Relaxed surfaces of Mg2WBe3C4 (P-3m1)

Miller indices refer to the conventional cell with roughly a = 6.3 Å, c = 5.6 Å. A slab's termination, or an adsorbate's site, needn't be the most stable one. Unless it was free, the lattice is the bulk crystal's, which may come from another functional.

A (10-11) slab (18 Be, 24 C, 12 Mg and 6 W atoms), relaxed in r2SCAN:
60
Lattice="6.4497 0 0 3.2249 7.8794 0 0 0 26.559" pbc="T T F"
Be 8.074 7.793 7.374
Mg 4.991 6.222 7.482
C 6.413 7.725 7.642
Be 1.498 0.782 7.689
C 3.271 7.685 7.686
C 1.623 2.141 8.927
W 3.335 1.21 9.056
Be 6.356 1.303 9.103
C 4.872 2.36 9.078
W 3.149 6.692 9.426
Mg 3.212 3.904 9.517
Mg 6.487 3.871 9.46
Be 6.506 6.623 9.579
C 4.833 5.666 9.709
C 8.029 5.612 9.84
C 3.24 0.163 10.829
C 6.438 0.155 10.825
Be 4.894 7.079 11.164
Be 7.996 7.061 11.244
Mg 1.642 1.846 11.263
Mg 4.798 1.904 11.333
Be 4.924 4.735 11.396
Be 7.968 4.709 11.446
C 6.436 3.717 11.732
C 3.201 3.685 11.781
C 4.862 6.12 12.793
C 8.035 6.105 12.852
W 3.229 5.053 13.127
Be 6.433 5.177 13.12
Mg 3.226 7.84 13.279
Mg 6.44 7.84 13.279
Be 3.208 2.623 13.439
W 6.454 2.747 13.432
C 4.81 1.695 13.707
C 1.637 1.68 13.766
C 3.211 4.083 14.827
C 6.426 4.116 14.778
Be 4.743 3.091 15.113
Be 1.699 3.065 15.163
Mg 8.023 5.896 15.226
Be 4.771 0.739 15.315
Mg 4.867 5.954 15.296
Be 1.669 0.721 15.395
C 3.213 7.645 15.734
C 6.465 7.637 15.73
C 4.804 2.188 16.719
C 1.608 2.134 16.85
Be 3.281 1.177 16.98
Mg 6.437 3.896 17.042
W 6.374 1.108 17.133
Mg 3.262 3.929 17.099
C 8.097 5.44 17.481
Be 3.131 6.497 17.456
W 6.559 6.59 17.503
C 4.848 5.659 17.632
C 3.188 0.075 18.917
C 6.496 0.115 18.873
Be 4.723 7.018 18.87
Mg 1.767 1.578 19.077
Be 4.849 0.007 19.185

A (20-21) slab (30 Be, 40 C, 20 Mg and 10 W atoms), relaxed in r2SCAN:
100
Lattice="6.4497 0 0 3.2249 12.4396 0 0 0 26.3359" pbc="T T F"
W 3.225 7.776 7.337
Be 1.531 1.251 7.654
Be 4.919 1.251 7.654
Be 6.45 7.782 7.844
C 6.45 0.506 7.947
C 3.225 0.542 8.024
C 4.777 6.856 8.05
C 8.122 6.856 8.05
Mg 6.45 4.904 8.228
Mg 5 11.045 8.194
Mg 7.899 11.045 8.194
C 1.573 3.201 8.338
C 4.877 3.201 8.338
Mg 3.225 5.066 8.266
C 3.225 9.337 8.395
C 6.45 9.396 8.43
W 3.225 2.329 8.842
Be 6.45 2.411 8.85
Be 4.885 8.603 9.003
Be 8.014 8.603 9.003
W 6.45 0.177 9.914
Be 4.934 6.398 9.904
Be 7.965 6.398 9.904
Be 3.225 0.161 10.023
C 3.225 5.515 10.522
C 6.45 5.534 10.485
C 4.856 11.739 10.552
C 8.043 11.739 10.552
Mg 1.633 3.673 10.692
Mg 4.817 3.673 10.692
Mg 3.225 9.942 10.717
Mg 6.45 9.948 10.661
C 3.225 1.916 10.834
C 6.45 1.902 10.799
C 4.856 8.143 10.828
C 8.044 8.143 10.828
W 3.225 7.222 11.418
Be 6.45 7.369 11.368
Be 1.681 1.077 11.461
Be 4.769 1.077 11.461
W 6.45 5.167 12.429
Be 4.921 11.343 12.365
Be 7.978 11.343 12.365
Be 3.225 5.03 12.496
C 1.632 4.247 13.039
C 4.818 4.247 13.039
C 3.225 10.472 13.032
C 6.45 10.5 12.99
Mg 3.225 2.458 13.168
Mg 6.45 2.458 13.168
Mg 4.837 8.678 13.168
Mg 8.062 8.678 13.168
C 1.632 0.668 13.297
C 4.818 0.668 13.297
C 3.225 6.855 13.346
C 6.45 6.883 13.304
Be 6.45 12.325 13.84
W 3.225 12.188 13.906
Be 1.696 6.012 13.971
Be 4.754 6.012 13.971
Be 1.681 3.838 14.875
Be 4.769 3.838 14.875
W 6.45 10.134 14.918
Be 3.225 9.986 14.967
C 3.225 2.999 15.501
C 6.45 3.014 15.537
C 4.819 9.212 15.508
C 8.081 9.212 15.508
Mg 1.633 1.243 15.644
Mg 4.817 1.243 15.644
Mg 6.45 7.413 15.619
Mg 3.225 7.407 15.675
C 1.631 5.616 15.784
C 4.819 5.616 15.784
C 6.45 11.84 15.814
C 3.225 11.821 15.851
Be 3.225 4.755 16.313
W 6.45 4.738 16.422
Be 4.74 10.957 16.432
Be 8.159 10.957 16.432
Be 4.789 8.753 17.333
Be 8.11 8.753 17.333
Be 6.45 2.504 17.485
W 3.225 2.587 17.494
C 3.225 7.96 17.906
C 6.45 8.018 17.941
C 1.573 1.714 17.998
C 4.877 1.714 17.998
Mg 6.45 0.012 18.108
Mg 1.775 6.31 18.141
Mg 4.675 6.31 18.141
Mg 6.45 12.289 18.07
C 3.225 4.373 18.312
C 4.897 10.499 18.286
C 8.002 10.499 18.286
C 6.45 4.409 18.389
Be 3.225 9.573 18.492
Be 1.531 3.665 18.682
Be 4.919 3.665 18.682
W 6.45 9.579 18.999

A (0001) slab (12 Be, 16 C, 8 Mg and 4 W atoms), relaxed in r2SCAN with the first 18 atoms held:
40
Lattice="6.4497 0 0 -3.2249 5.5856 0 0 0 25.8551" pbc="T T F"
Be 1.528 0.882 10.923
Be 4.921 0.882 10.923
Be 3.225 3.821 10.923
C 0 1.832 11.387
C 3.225 1.862 11.392
C -1.638 4.669 11.387
C 1.638 4.669 11.387
Mg 0 0 12.928
Mg 3.225 0 12.928
Mg -1.612 2.793 12.928
Mg 1.612 2.793 12.928
C 1.587 0.916 14.468
C 4.863 0.916 14.468
C 0 3.724 14.463
C 3.225 3.753 14.468
Be 0 1.765 14.932
Be -1.696 4.703 14.932
Be 1.696 4.703 14.932
Mg -1.499 2.82 7.787
Mg 1.499 2.82 7.787
C 0 3.83 8.846
C 3.225 3.695 8.872
C 1.545 0.949 8.974
C 4.904 0.949 8.974
Be -1.732 4.804 9.237
Be 1.732 4.804 9.237
Be 0 1.604 9.487
W 3.225 1.784 9.466
W 0 3.742 10.782
W 3.225 1.874 14.987
Be 1.534 0.949 16.379
Be 4.916 0.949 16.379
W 0 3.648 16.453
Be 3.225 3.705 16.606
C 0 1.758 16.842
C 3.225 1.88 16.878
C -1.613 4.694 16.982
C 1.613 4.694 16.982
Mg 0 0.034 18.053
Mg 3.225 0.212 18.087

A (10-10) slab (24 Be, 32 C, 16 Mg and 8 W atoms), relaxed in r2SCAN:
80
Lattice="6.4497 0 0 0 11.1151 0 0 0 25.9112" pbc="T T F"
Mg 3.225 0.04 7.59
Mg 0 5.906 7.6
Be 0 1.369 8.052
C 1.619 1.543 8.234
C 4.831 1.543 8.234
C 1.507 7.186 8.344
C 4.942 7.186 8.344
Be 1.392 3.348 8.533
Be 5.057 3.348 8.533
Be 1.481 9.033 8.594
Be 4.968 9.033 8.594
C 0 4.221 9.041
W 3.225 7.591 9.085
C 3.225 9.583 9.066
W 3.225 2.086 9.198
C 3.225 3.966 9.291
Be 0 7.617 9.257
C 0 9.626 9.254
Mg 1.63 5.587 10.135
Mg 4.819 5.587 10.135
Mg 1.541 0.117 10.234
Mg 4.909 0.117 10.234
W 0 3.376 10.95
C 3.225 1.512 11.149
C 0 7.133 11.136
C 3.225 7.113 11.057
Be 3.225 3.458 11.19
W 0 9.063 11.161
Be 3.225 9.051 11.169
C 0 1.499 11.297
C 1.588 3.968 11.96
C 4.861 3.968 11.96
C 1.669 9.576 12.05
C 4.781 9.576 12.05
Be 1.656 2.018 12.113
Be 4.794 2.018 12.113
Be 1.709 7.555 12.053
Be 4.741 7.555 12.053
Mg 0 5.501 12.846
Mg 3.225 5.573 12.959
Mg 3.225 11.1 12.952
Mg 0 0.056 13.065
Be 1.656 3.54 13.798
Be 4.794 3.54 13.798
C 1.669 7.096 13.861
C 4.781 7.096 13.861
Be 1.709 9.117 13.859
Be 4.741 9.117 13.859
C 1.588 1.59 13.951
C 4.861 1.59 13.951
C 0 4.058 14.614
Be 3.225 2.1 14.721
Be 3.225 7.622 14.742
C 3.225 4.045 14.763
W 0 7.61 14.751
C 0 9.54 14.775
C 3.225 9.56 14.854
W 0 2.182 14.961
Mg 1.541 5.441 15.677
Mg 4.909 5.441 15.677
Mg 1.63 11.086 15.776
Mg 4.819 11.086 15.776
C 3.225 1.591 16.621
W 3.225 3.472 16.713
C 0 7.046 16.657
Be 0 9.056 16.655
C 3.225 7.089 16.845
W 3.225 9.082 16.826
C 0 1.337 16.87
Be 1.481 7.64 17.318
Be 4.968 7.64 17.318
Be 1.392 2.209 17.379
Be 5.057 2.209 17.379
C 1.507 9.487 17.567
C 4.942 9.487 17.567
C 1.619 4.015 17.677
C 4.831 4.015 17.677
Be 0 4.189 17.859
Mg 3.225 5.518 18.321
Mg 0 10.767 18.311
